Relaxed crystal structures

YAuRu2O6 (P4/nbm), relaxed in r2SCAN:
{"group": "P4/nbm", "origin": 2, "cell": {"a": 5.549, "c": 7.557}, "sites": [["Y", "2c", 0.75, 0.25, 0], ["Au", "2d", 0.75, 0.25, 0.5], ["Ru", "4g", 0.25, 0.25, 0.258], ["O", "2a", 0.25, 0.25, 0], ["O", "2b", 0.25, 0.25, 0.5], ["O", "8m", 0.068, 0.932, 0.23]]}

YAuRu2O6 (P-1), relaxed in r2SCAN:
{"group": "P-1", "cell": {"a": 16.519, "b": 6.274, "c": 5.06, "alpha": 89.51, "beta": 96.95, "gamma": 85.12}, "sites": [["Au", "1d", 0.5, 0, 0], ["Au", "1e", 0.5, 0.5, 0], ["Au", "2i", 0.4982, 0.252, 0.4935], ["Ru", "2i", 0.0008, 0.3567, 0.242], ["O", "2i", 0.0778, 0.1507, 0.4263], ["O", "2i", 0.0706, 0.8275, 0.9086], ["O", "2i", 0.0646, 0.3912, 0.9501], ["O", "2i", 0.0679, 0.5758, 0.4662], ["Y", "2i", 0.1704, 0.3254, 0.7008], ["Y", "2i", 0.1347, 0.8395, 0.3225], ["O", "2i", 0.2434, 0.314, 0.1044], ["O", "2i", 0.236, 0.5873, 0.5496], ["O", "2i", 0.2399, 1.0289, 0.5641], ["O", "2i", 0.2411, 0.8293, 0.0877], ["Ru", "2i", 0.3098, 0.7851, 0.7748], ["Ru", "2i", 0.3097, 0.5498, 0.2479], ["Ru", "2i", 0.3107, 1.0595, 0.2658], ["O", "2i", 0.3729, 0.2882, 0.4153], ["O", "2i", 0.3733, 0.9976, 0.9732], ["O", "2i", 0.3764, 0.54, 0.9565], ["O", "2i", 0.3736, 0.7819, 0.4494]]}

YAuRu2O6 (Aea2), relaxed in r2SCAN:
{"group": "Aea2", "cell": {"a": 5.484, "b": 69.485, "c": 5.287}, "sites": [["Y", "8b", 0.025, 0.1988, 0], ["Y", "8b", 0.0284, 0.4035, 0.0004], ["Au", "8b", 0.0769, 0.0178, 0.4633], ["Au", "8b", 0.0866, 0.4808, 0.4627], ["Ru", "8b", 0.094, 0.2663, 0.0895], ["Ru", "8b", 0.0941, 0.3362, 0.9103], ["Ru", "8b", 0.0948, 0.1312, 0.9113], ["Ru", "8b", 0.1025, 0.0618, 0.1097], ["O", "8b", 0.1122, 0.1451, 0.5804], ["O", "8b", 0.1121, 0.2524, 0.42], ["O", "8b", 0.1123, 0.3501, 0.5798], ["O", "8b", 0.1348, 0.0479, 0.4331], ["O", "8b", 0.1552, 0.1807, 0.3291], ["O", "8b", 0.1552, 0.2168, 0.6708], ["O", "8b", 0.1549, 0.386, 0.3307], ["O", "8b", 0.1655, 0.423, 0.6808], ["O", "8b", 0.1791, 0.115, 0.2073], ["O", "8b", 0.1799, 0.2825, 0.7931], ["O", "8b", 0.1798, 0.32, 0.2071], ["O", "8b", 0.1806, 0.078, 0.8003]]}

YRu2O6 (Pbcn), relaxed in r2SCAN:
{"group": "Pbcn", "cell": {"a": 14.271, "b": 5.483, "c": 5.274}, "sites": [["Y", "4c", 0, 0.2252, 0.75], ["Ru", "8d", 0.1704, 0.3437, 0.3395], ["O", "8d", 0.088, 0.0946, 0.4208], ["O", "8d", 0.0916, 0.4301, 0.0429], ["O", "8d", 0.2617, 0.1377, 0.1702]]}

YAuRu2O6 (P-3), relaxed in r2SCAN:
{"group": "P-3", "cell": {"a": 5.205, "c": 44.153}, "sites": [["Au", "2d", "1/3", "2/3", 0.0002], ["Au", "6g", 0.0019, 0.6673, 0.0488], ["O", "6g", 0.9504, 0.668, 0.0996], ["Ru", "2c", 0, 0, 0.1232], ["Ru", "2d", "1/3", "2/3", 0.8768], ["O", "6g", 0.6945, 0.6649, 0.1475], ["Y", "2d", "1/3", "2/3", 0.1768], ["O", "6g", 0.9779, 0.6667, 0.2077], ["Ru", "2c", 0, 0, 0.2312], ["Ru", "2d", "1/3", "2/3", 0.7688], ["O", "6g", 0.6922, 0.6666, 0.255], ["Y", "2d", "1/3", "2/3", 0.2846], ["O", "6g", 0.9797, 0.6668, 0.3157], ["Ru", "2c", 0, 0, 0.3391], ["Ru", "2d", "1/3", "2/3", 0.661], ["O", "6g", 0.6981, 0.6663, 0.3634], ["Y", "2d", "1/3", "2/3", 0.3913], ["O", "6g", 0.0243, 0.6789, 0.4269], ["Ru", "2c", 0, 0, 0.4488], ["Ru", "2d", "1/3", "2/3", 0.5547], ["O", "6g", 0.7364, 0.649, 0.4751], ["Y", "2d", "1/3", "2/3", 0.4798]]}

YAuRu2O6 (P1), relaxed in r2SCAN:
{"group": "P1", "cell": {"a": 5.166, "b": 5.168, "c": 45.047, "alpha": 88.54, "beta": 87.61, "gamma": 60.04}, "sites": [["Y", "1a", 0, 0, 0], ["Y", "1a", 0.023, 0.0183, 0.8949], ["Y", "1a", 0.0497, 0.023, 0.8187], ["Y", "1a", 0.8201, 0.9705, 0.5349], ["Y", "1a", 0.8563, 0.9763, 0.4276], ["Y", "1a", 0.8924, 0.9822, 0.3207], ["Y", "1a", 0.9284, 0.9879, 0.2138], ["Y", "1a", 0.9645, 0.9936, 0.1069], ["Au", "1a", 0.0903, 0.6202, 0.7109], ["Au", "1a", 0.1048, 0.969, 0.6597], ["Au", "1a", 0.4129, 0.6217, 0.7582], ["Au", "1a", 0.4144, 0.9709, 0.7102], ["Au", "1a", 0.4372, 0.2966, 0.6601], ["Au", "1a", 0.7421, 0.9565, 0.7586], ["Au", "1a", 0.7722, 0.2894, 0.7103], ["Au", "1a", 0.7833, 0.6272, 0.6601], ["Ru", "1a", 0.135, 0.3014, 0.5881], ["Ru", "1a", 0.1717, 0.3067, 0.481], ["Ru", "1a", 0.2077, 0.3126, 0.3741], ["Ru", "1a", 0.2437, 0.3183, 0.2672], ["Ru", "1a", 0.2798, 0.3241, 0.1603], ["Ru", "1a", 0.3158, 0.3299, 0.0534], ["Ru", "1a", 0.3495, 0.3484, 0.9462], ["Ru", "1a", 0.3725, 0.3536, 0.8361], ["Ru", "1a", 0.469, 0.6341, 0.5881], ["Ru", "1a", 0.505, 0.6401, 0.481], ["Ru", "1a", 0.541, 0.646, 0.3741], ["Ru", "1a", 0.5771, 0.6517, 0.2672], ["Ru", "1a", 0.6132, 0.6575, 0.1603], ["Ru", "1a", 0.6491, 0.6634, 0.0534], ["Ru", "1a", 0.6726, 0.6717, 0.9462], ["Ru", "1a", 0.713, 0.6823, 0.8361], ["O", "1a", 0.008, 0.6541, 0.9688], ["O", "1a", 0.0158, 0.375, 0.9225], ["O", "1a", 0.0354, 0.7101, 0.8577], ["O", "1a", 0.0515, 0.4334, 0.8088], ["O", "1a", 0.1612, 0.9654, 0.6114], ["O", "1a", 0.1647, 0.6139, 0.5644], ["O", "1a", 0.1873, 0.972, 0.5043], ["O", "1a", 0.2026, 0.6183, 0.4575], ["O", "1a", 0.2231, 0.9779, 0.3975], ["O", "1a", 0.2388, 0.6239, 0.3506], ["O", "1a", 0.2592, 0.9837, 0.2906], ["O", "1a", 0.2749, 0.6296, 0.2438], ["O", "1a", 0.2953, 0.9894, 0.1837], ["O", "1a", 0.311, 0.6353, 0.1369], ["O", "1a", 0.331, 0.9953, 0.0768], ["O", "1a", 0.3434, 0.0199, 0.8575], ["O", "1a", 0.3467, 0.6415, 0.0301], ["O", "1a", 0.3581, 0.0043, 0.9688], ["O", "1a", 0.3851, 0.6461, 0.9202], ["O", "1a", 0.4277, 0.3339, 0.6117], ["O", "1a", 0.4554, 0.9696, 0.5645], ["O", "1a", 0.4609, 0.6084, 0.8084], ["O", "1a", 0.474, 0.3288, 0.5043], ["O", "1a", 0.4898, 0.9748, 0.4575], ["O", "1a", 0.5099, 0.3346, 0.3975], ["O", "1a", 0.5255, 0.9806, 0.3506], ["O", "1a", 0.546, 0.3404, 0.2906], ["O", "1a", 0.5615, 0.9864, 0.2438], ["O", "1a", 0.582, 0.3461, 0.1837], ["O", "1a", 0.5976, 0.9922, 0.1369], ["O", "1a", 0.6185, 0.3515, 0.0768], ["O", "1a", 0.6326, 0.9979, 0.0299], ["O", "1a", 0.6436, 0.0174, 0.8087], ["O", "1a", 0.6527, 0.3588, 0.9709], ["O", "1a", 0.6553, 0.0145, 0.9225], ["O", "1a", 0.7291, 0.3258, 0.8574], ["O", "1a", 0.7931, 0.5997, 0.6118], ["O", "1a", 0.8109, 0.3234, 0.5644], ["O", "1a", 0.8307, 0.6155, 0.5043], ["O", "1a", 0.8461, 0.3312, 0.4575], ["O", "1a", 0.8666, 0.6213, 0.3975], ["O", "1a", 0.8821, 0.3373, 0.3506], ["O", "1a", 0.9027, 0.6271, 0.2906], ["O", "1a", 0.9181, 0.3431, 0.2438], ["O", "1a", 0.9388, 0.6328, 0.1837], ["O", "1a", 0.9542, 0.3488, 0.1369], ["O", "1a", 0.9747, 0.6389, 0.0768], ["O", "1a", 0.9903, 0.3557, 0.0299]]}

YAuRu2O6 (Cm), relaxed in r2SCAN:
{"group": "Cm", "cell": {"a": 5.267, "b": 9.108, "c": 16.086, "beta": 96.34}, "sites": [["Au", "2a", 0.68, 0, 0], ["Au", "4b", 0.1542, 0.1783, -0.0015], ["O", "2a", 0.6671, 0, 0.1262], ["O", "4b", 0.2183, 0.1826, 0.1262], ["Ru", "4b", 0.0567, 0.3332, 0.1928], ["O", "2a", 0.4365, 0, 0.2572], ["O", "4b", 0.9007, 0.1786, 0.2574], ["Y", "2a", 0.1057, 0, 0.3368], ["O", "2a", 0.7811, 0, 0.423], ["O", "4b", 0.3125, 0.1769, 0.4231], ["Ru", "4b", 0.1565, 0.3332, 0.486], ["O", "2a", 0.545, 0, 0.5526], ["O", "4b", -0.0044, 0.1829, 0.5525], ["Y", "2a", 0.2042, 0, 0.6252], ["O", "2a", 0.9253, 0, 0.7296], ["O", "4b", 0.3929, 0.1571, 0.7294], ["Ru", "4b", 0.2598, 0.3345, 0.791], ["Y", "2a", 0.2768, 0, 0.831], ["O", "2a", 0.691, 0, 0.869], ["O", "4b", 0.085, 0.2008, 0.867]]}

YAuRu2O6 (Cm), relaxed in r2SCAN:
{"group": "Cm", "cell": {"a": 5.171, "b": 8.948, "c": 45.127, "beta": 89.83}, "sites": [["Au", "2a", 0.333, 0, 0], ["Au", "4b", 0.8458, 0.1604, 0.0007], ["Au", "2a", 0.6812, 0, 0.0511], ["Au", "4b", 0.1727, 0.1626, 0.0506], ["Au", "4b", 0.5093, 0.1693, 0.953], ["O", "2a", 0.6394, 0, 0.0989], ["O", "4b", 0.1894, 0.1838, 0.0986], ["Ru", "4b", 1.0048, 0.333, 0.1222], ["O", "2a", 0.3574, 0, 0.1457], ["O", "4b", 0.8275, 0.1769, 0.1459], ["Y", "2a", 1.0037, 0, 0.1753], ["O", "2a", 0.6468, 0, 0.206], ["O", "4b", 0.181, 0.178, 0.2061], ["Ru", "4b", 1.0023, 0.3333, 0.2293], ["O", "2a", 0.3576, 0, 0.2527], ["O", "4b", 0.8237, 0.1779, 0.2526], ["Y", "2a", 1.001, 0, 0.2826], ["O", "2a", 0.6443, 0, 0.3128], ["O", "4b", 0.1783, 0.1779, 0.3128], ["Ru", "4b", 0.9996, 0.3333, 0.3361], ["O", "2a", 0.355, 0, 0.3594], ["O", "4b", 0.8209, 0.178, 0.3594], ["Y", "2a", 0.9983, 0, 0.3894], ["O", "2a", 0.6416, 0, 0.4195], ["O", "4b", 0.1756, 0.178, 0.4195], ["Ru", "4b", 0.9969, 0.3333, 0.4429], ["O", "2a", 0.3523, 0, 0.4662], ["O", "4b", 0.8182, 0.178, 0.4662], ["Y", "2a", 0.9956, 0, 0.4962], ["O", "2a", 0.6389, 0, 0.5263], ["O", "4b", 0.1729, 0.178, 0.5263], ["Ru", "4b", 0.9942, 0.3333, 0.5496], ["O", "2a", 0.3496, 0, 0.5729], ["O", "4b", 0.8155, 0.178, 0.5729], ["Y", "2a", 0.9929, 0, 0.603], ["O", "2a", 0.6365, 0, 0.6331], ["O", "4b", 0.17, 0.1779, 0.6331], ["Ru", "4b", 0.9913, 0.3333, 0.6564], ["O", "2a", 0.3464, 0, 0.6796], ["O", "4b", 0.8123, 0.1785, 0.6798], ["Y", "2a", 0.9898, 0, 0.7098], ["O", "2a", 0.6305, 0, 0.7387], ["O", "4b", 0.1618, 0.1753, 0.7408], ["Ru", "4b", 0.9816, 0.3384, 0.7635], ["O", "2a", 0.3434, 0, 0.7891], ["O", "4b", 0.799, 0.1787, 0.7868], ["Y", "2a", 0.9743, 0, 0.815], ["O", "2a", 0.6579, 0, 0.8519], ["O", "4b", 0.1249, 0.1632, 0.8515], ["Ru", "4b", 0.3014, 0.3281, 0.8769], ["Y", "2a", 0.3118, 0, 0.8833], ["O", "2a", 0.9154, 0, 0.9007], ["O", "4b", 0.4987, 0.1929, 0.9046]]}

YAuRu2O6 (Cmcm), relaxed in r2SCAN:
{"group": "Cmcm", "cell": {"a": 3.159, "b": 22.217, "c": 7.213}, "sites": [["Au", "4b", 0, 0.5, 0], ["Ru", "8f", 0, 0.1393, 0.0018], ["O", "8f", 0.5, 0.0884, 0.9482], ["O", "8f", 0.5, 0.2011, 0.0477], ["O", "4c", 0, 0.1217, 0.25], ["O", "4c", 0, 0.1776, 0.75], ["Y", "4c", 0, 0.248, 0.25]]}

YAuRu2O6 (P21/c), relaxed in r2SCAN:
{"group": "P2_1/c", "cell": {"a": 37.257, "b": 4.807, "c": 5.522, "beta": 97.45}, "sites": [["Y", "4e", 0.133, 0.0447, 0.0458], ["Y", "4e", 0.3188, 0.5337, 0.1007], ["Au", "4e", 0.0132, 0.818, 0.8229], ["Au", "4e", 0.0559, 0.0662, 0.542], ["Ru", "4e", 0.1948, 0.4983, 0.1787], ["Ru", "4e", 0.2551, 0.5039, 0.4627], ["Ru", "4e", 0.3988, 0.0091, 0.381], ["Ru", "4e", 0.4663, 0.5035, 0.6332], ["O", "4e", 0.0928, 0.1874, 0.2878], ["O", "4e", 0.1439, 0.6185, 0.1768], ["O", "4e", 0.1749, 0.1885, 0.3658], ["O", "4e", 0.2082, 0.6869, 0.4968], ["O", "4e", 0.2413, 0.1876, 0.6459], ["O", "4e", 0.2752, 0.6892, 0.776], ["O", "4e", 0.3048, 0.1178, 0.9632], ["O", "4e", 0.3554, 0.6769, 0.8339], ["O", "4e", 0.3808, 0.2027, 0.6442], ["O", "4e", 0.419, 0.6995, 0.6114], ["O", "4e", 0.4472, 0.1989, 0.4153], ["O", "4e", 0.4859, 0.6927, 0.3538]]}
